Relaxed structures: Ca2Pt2Pd2P3

One point defect at a time was put into Ca2Pt2Pd2P3: Pd-on-P antisite (4-fold site); P vacancy (5-fold site); Ca-on-Pt antisite. The perfect cell has 36 atoms. Its lattice was held, and the atoms relaxed.

A neutral Pd-on-P antisite (4-fold site) in Ca2Pt2Pd2P3 (I-4m2), 36-atom cell, relaxed in r2SCAN:
{"group": "C2", "cell": {"a": 11.632, "b": 11.632, "c": 9.937, "beta": 107.02}, "sites": [["Ca", "4c", 0.0624, 0.003, 0.2593], ["Ca", "4c", 0.0626, 0.5028, 0.2559], ["Ca", "4c", 0.1839, 0.247, 0.741], ["Ca", "4c", 0.1848, 0.7475, 0.743], ["P", "2b", 0, 0.625, 0.5], ["P", "4c", 0.0348, 0.2493, 0.1431], ["P", "4c", 0.0362, 0.7509, 0.1447], ["P", "4c", 0.2136, 0.0001, 0.8594], ["P", "4c", 0.2137, 0.4993, 0.8529], ["P", "4c", 0.2449, 0.8748, 0.4841], ["Pd", "2b", 0, 0.1243, 0.5], ["Pd", "4c", 0.1243, 0.3749, 0.9974], ["Pd", "4c", 0.1253, 0.875, 0.0014], ["Pd", "4c", 0.1255, 0.6254, 0.9993], ["Pd", "4c", 0.1255, 0.1245, 0.004], ["Pt", "4c", 0.0936, 0.7496, 0.3848], ["Pt", "4c", 0.1066, 0.2665, 0.3784], ["Pt", "4c", 0.1512, 0.4996, 0.6129], ["Pt", "4c", 0.1697, 0.9852, 0.624]]}

A neutral Pd-on-P antisite (4-fold site) in Ca2Pt2Pd2P3 (I-4m2), 36-atom cell, relaxed in PBEsol (doubtful: it relaxed to a cell whose proportions differ from the given one's by over 8%):
{"group": "C2", "cell": {"a": 11.552, "b": 11.552, "c": 9.869, "beta": 107.02}, "sites": [["Ca", "4c", 0.0629, 0.0033, 0.2593], ["Ca", "4c", 0.0633, 0.5032, 0.2555], ["Ca", "4c", 0.1848, 0.2467, 0.7415], ["Ca", "4c", 0.1859, 0.7472, 0.7428], ["P", "2b", 0, 0.6247, 0.5], ["P", "4c", 0.0351, 0.2498, 0.1428], ["P", "4c", 0.0358, 0.751, 0.1445], ["P", "4c", 0.2137, 0.4993, 0.8527], ["P", "4c", 0.214, 0.9996, 0.8601], ["P", "4c", 0.2449, 0.8744, 0.4859], ["Pd", "2b", 0, 0.124, 0.5], ["Pd", "4c", 0.1241, 0.3751, 0.9973], ["Pd", "4c", 0.1254, 0.8749, 0.0017], ["Pd", "4c", 0.1255, 0.1244, 0.0041], ["Pd", "4c", 0.1255, 0.6256, 0.9992], ["Pt", "4c", 0.0928, 0.7502, 0.3853], ["Pt", "4c", 0.1036, 0.2674, 0.3791], ["Pt", "4c", 0.1501, 0.4981, 0.6118], ["Pt", "4c", 0.1677, 0.9854, 0.6238]]}

A neutral P vacancy (5-fold site) in Ca2Pt2Pd2P3 (I-4m2), 36-atom cell, relaxed in r2SCAN:
35
Lattice="-8.225 0 0 0 8.225 0 2.0562 2.0562 -9.5025" pbc="T T T"
Pd -2.038 4.115 -9.5
Pd -4.117 6.174 -9.481
Pd 0.005 6.189 -9.48
Pd -4.116 10.273 -9.494
Pd -0.002 10.26 -9.49
Pd -2.032 8.226 -9.426
Pd 2.032 8.226 -9.429
P 0 8.227 -8.224
P -4.117 4.11 -8.102
P 0.004 4.108 -8.063
P -4.107 8.227 -8.096
Ca -6.174 2.065 -7.035
Ca -2.05 2.072 -7.033
Ca -6.171 6.164 -7.024
Ca -2.047 6.152 -7.029
Pt 0.016 8.224 -5.916
Pt -4.135 4.112 -5.806
Pt 0.024 4.108 -5.774
Pt -4.116 8.236 -5.8
P 0.002 2.024 -4.771
P 0.053 6.197 -4.76
P -4.126 2.062 -4.748
P -4.156 6.176 -4.746
Pt -2.05 6.153 -3.903
Pt -6.179 2.072 -3.681
Pt -2.058 2.054 -3.721
Pt -6.164 6.162 -3.635
Ca -0.065 4.143 -2.455
Ca -4.058 8.196 -2.455
Ca -0.063 8.193 -2.477
Ca -4.052 4.145 -2.441
P -6.167 2.061 -1.393
P -2.06 2.056 -1.415
P -6.172 6.163 -1.35
Pd -0.019 2.049 0.001

A neutral P vacancy (5-fold site) in Ca2Pt2Pd2P3 (I-4m2), 36-atom cell, relaxed in PBEsol (doubtful: it relaxed to a cell whose proportions differ from the given one's by over 8%):
35
Lattice="-8.1684 0 0 0 8.1684 0 2.0421 2.0421 -9.4372" pbc="T T T"
Pd -2.026 4.085 -9.434
Pd -4.088 6.129 -9.416
Pd 0.004 6.14 -9.412
Pd -2.021 8.17 -9.372
Pd 2.021 8.17 -9.377
Pd -4.086 10.205 -9.433
Pd -0.002 10.195 -9.425
P 0 8.171 -8.172
P -4.089 4.082 -8.05
P 0.004 4.079 -8.015
P -4.08 8.171 -8.047
Ca -6.132 2.05 -6.993
Ca -2.037 2.058 -6.988
Ca -6.127 6.123 -6.983
Ca -2.034 6.109 -6.979
Pt 0.015 8.165 -5.87
Pt -4.108 4.086 -5.761
Pt -4.086 8.18 -5.758
Pt 0.024 4.078 -5.73
P -4.1 2.048 -4.713
P -0.001 2.006 -4.74
P -4.118 6.136 -4.712
P 0.047 6.155 -4.731
Pt -2.033 6.104 -3.845
Pt -2.046 2.044 -3.695
Pt -6.139 2.067 -3.66
Pt -6.121 6.113 -3.622
Ca -0.063 8.134 -2.457
Ca -4.022 4.12 -2.417
Ca -0.066 4.116 -2.43
Ca -4.03 8.137 -2.435
P -6.124 2.048 -1.38
P -2.045 2.042 -1.397
P -6.128 6.12 -1.342
Pd -0.016 2.035 -0.001

A neutral Ca-on-Pt antisite in Ca2Pt2Pd2P3 (I-4m2), 36-atom cell, relaxed in r2SCAN:
36
Lattice="-8.225 0 0 0 8.225 0 2.0562 2.0562 -9.5025" pbc="T T T"
Pd -4.115 2.064 -9.474
Pd 0.003 2.069 -9.492
Pd -2.051 4.1 -9.475
Pd 0.011 6.186 -9.487
Pd 2.043 8.267 -9.496
Pd -4.121 6.18 -9.418
P -4.134 4.131 -8.088
P 0.022 4.139 -8.115
P -4.098 8.274 -8.098
P -0.005 8.268 -8.125
Ca -2.041 6.279 -7.165
Ca -6.171 6.282 -7.096
Ca -6.173 2.048 -7.047
Ca -2.052 2.136 -7.035
Pt -4.232 4.202 -5.794
Pt 0.115 4.207 -5.813
Pt -4.065 8.341 -5.797
Pt -0.045 8.356 -5.816
P -4.255 6.3 -4.821
P 0.136 6.312 -4.848
P -4.101 2.153 -4.733
P -0.016 2.164 -4.732
Ca -2.049 4.927 -4.101
Pt -6.168 2.061 -3.709
Pt -2.062 2.069 -3.638
Pt -6.182 6.197 -3.609
Ca -4.099 8.197 -2.453
Ca -0.02 8.201 -2.464
Ca 0.206 4.046 -2.262
Ca -4.316 4.055 -2.255
P -2.053 6.128 -1.514
P -6.16 1.994 -1.38
P -2.063 2.07 -1.352
P -6.174 6.193 -1.328
Pd -0.003 2.03 -0.012
Pd -4.097 6.213 -0.005

A neutral Ca-on-Pt antisite in Ca2Pt2Pd2P3 (I-4m2), 36-atom cell, relaxed in PBEsol (doubtful: it relaxed to a cell whose proportions differ from the given one's by over 8%):
36
Lattice="-8.1684 0 0 0 8.1684 0 2.0421 2.0421 -9.4372" pbc="T T T"
Pd -4.088 2.05 -9.409
Pd 0.002 2.053 -9.43
Pd -2.038 4.068 -9.406
Pd -4.095 6.139 -9.355
Pd 0.014 6.144 -9.433
Pd 2.026 8.213 -9.434
P 0.027 4.114 -8.059
P -0.009 8.204 -8.08
P -4.112 4.104 -8.037
P -4.066 8.214 -8.043
Ca -2.028 6.228 -7.115
Ca -6.129 2.029 -7.005
Ca -2.039 2.134 -6.991
Ca -6.13 6.254 -7.041
Pt -4.226 4.181 -5.751
Pt 0.138 4.182 -5.765
Pt -0.059 8.304 -5.78
Pt -4.018 8.291 -5.749
P -4.204 6.263 -4.77
P 0.11 6.276 -4.799
P -4.073 2.149 -4.698
P -0.013 2.152 -4.697
Ca -2.035 4.862 -4.073
Pt -6.124 2.042 -3.685
Pt -2.046 2.022 -3.621
Pt -6.141 6.147 -3.598
Ca -4.075 8.139 -2.431
Ca -0.017 8.143 -2.442
Ca 0.204 4.021 -2.251
Ca -4.284 4.033 -2.241
P -2.037 6.088 -1.501
P -6.115 1.988 -1.364
P -2.052 2.053 -1.344
P -6.133 6.147 -1.32
Pd -0.004 2.012 -0.017
Pd -4.067 6.176 -0.01
